Relaxed structures: Sr0.5Pb0.5HfO3/PbSnO3 on PrScO3(001)

Each layer is strained to the substrate's lattice, and an alloy is one ordered cell. In a superlattice, the layers' middles were held while the interfaces relaxed.

Bulk PbSnO3, strained in its (001) plane, started from a⁻a⁻c⁻ tilts (PbSnO3), relaxed in r2SCAN:
{"group": "C2/c", "cell": {"a": 9.993, "b": 5.708, "c": 5.708, "beta": 124.36}, "sites": [["O", "4e", 0, 0.2949, 0.25], ["O", "8f", 0.234, 0.0442, 0.1902], ["Pb", "4e", 0, 0.2605, 0.75], ["Sn", "4d", 0.25, 0.25, 0.5]]}

A superlattice of the two layers (13 Hf, 72 O, 17 Pb, 11 Sn and 7 Sr atoms), relaxed in r2SCAN:
120
Lattice="5.708 0 0 0 5.708 0 0 0 49.5773" pbc="T T T"
O 4.08 1.204 0.169
O 4.494 4.079 0.222
Pb 2.856 5.651 2.042
O 0.342 0.069 2.053
O 2.55 2.845 2.069
Pb 5.7 2.751 2.071
O 4.069 1.215 3.873
O 4.511 4.059 3.867
Sn 0.003 0 4.105
Sn 2.852 2.858 4.11
O 1.205 1.645 4.349
O 1.653 4.505 4.331
Pb 2.849 0.097 6.164
O 3.188 2.821 6.162
Pb 0.002 2.95 6.166
O 5.373 5.666 6.162
O 1.217 1.633 7.981
O 1.637 4.487 7.981
Sn 0 0 8.218
Sn 2.854 2.854 8.218
O 4.071 1.221 8.454
O 4.491 4.075 8.454
O 0.335 0.04 10.272
Pb 5.703 2.757 10.272
O 2.519 2.894 10.272
Pb 2.859 5.611 10.272
O 4.071 1.221 12.09
O 4.491 4.075 12.09
Sn 0 0 12.327
Sn 2.854 2.854 12.327
O 1.217 1.633 12.563
O 1.637 4.487 12.563
Pb 2.849 0.097 14.381
O 3.189 2.814 14.381
Pb 0.005 2.951 14.381
O 5.373 5.668 14.381
O 1.216 1.634 16.196
O 1.636 4.485 16.202
Sn 2.853 2.854 16.438
Sn 0.001 5.707 16.438
O 4.074 1.221 16.673
O 4.498 4.068 16.675
O 0.335 0.057 18.495
Pb 5.699 2.752 18.476
O 2.516 2.861 18.493
Pb 2.859 5.629 18.514
O 4.051 1.196 20.347
O 4.496 4.063 20.291
Sn 2.854 2.858 20.547
Sn 5.706 5.699 20.553
O 1.241 1.606 20.838
O 1.648 4.494 20.791
Sr 2.828 0.136 22.6
O 3.173 2.823 22.59
Pb 0.005 2.946 22.575
O 5.39 5.644 22.593
O 1.204 1.657 24.397
O 1.697 4.553 24.48
Hf 0.003 0.005 24.672
Hf 2.853 2.859 24.67
O 4.016 1.168 24.864
O 4.504 4.062 24.954
O 0.32 0.086 26.743
Pb 0.005 2.767 26.736
O 2.525 2.882 26.742
Sr 2.878 5.586 26.744
O 4.501 4.062 28.526
O 4.015 1.167 28.624
Hf 5.706 0.003 28.822
Hf 2.855 2.858 28.822
O 1.691 4.546 29.017
O 1.207 1.65 29.116
Sr 2.827 0.131 30.898
O 3.189 2.834 30.898
Pb 5.705 2.948 30.896
O 5.381 5.623 30.898
O 1.207 1.648 32.676
O 1.691 4.543 32.776
Hf 0 0 32.975
Hf 2.854 2.854 32.975
O 4.017 1.165 33.174
O 4.501 4.06 33.275
O 0.329 0.088 35.05
Pb 0.004 2.759 35.05
O 2.517 2.876 35.05
Sr 2.879 5.578 35.05
O 4.501 4.06 36.826
O 4.017 1.165 36.927
Hf 0 0 37.126
Hf 2.854 2.854 37.126
O 1.691 4.543 37.325
O 1.207 1.648 37.425
Sr 2.829 0.13 39.201
O 3.191 2.832 39.201
Pb 5.704 2.949 39.201
O 5.379 5.62 39.201
O 1.207 1.647 40.978
O 1.69 4.543 41.077
Hf 5.706 -0.001 41.276
Hf 2.854 2.854 41.275
O 4.015 1.163 41.474
O 4.501 4.059 41.573
O 0.322 0.082 43.354
Pb 0.005 2.76 43.356
O 2.521 2.877 43.35
Sr 2.878 5.577 43.351
O 4.508 4.05 45.141
O 4.011 1.156 45.231
Hf 2.852 2.85 45.424
Hf 0.002 5.706 45.427
O 1.697 4.546 45.618
O 1.2 1.652 45.71
Sr 2.827 0.123 47.497
O 3.169 2.823 47.5
Pb 5.701 2.945 47.518
O 5.382 5.621 47.497
O 1.251 1.582 49.287
O 1.628 4.486 49.33
Hf 2.854 2.862 49.564
Sn 5.706 5.698 49.551
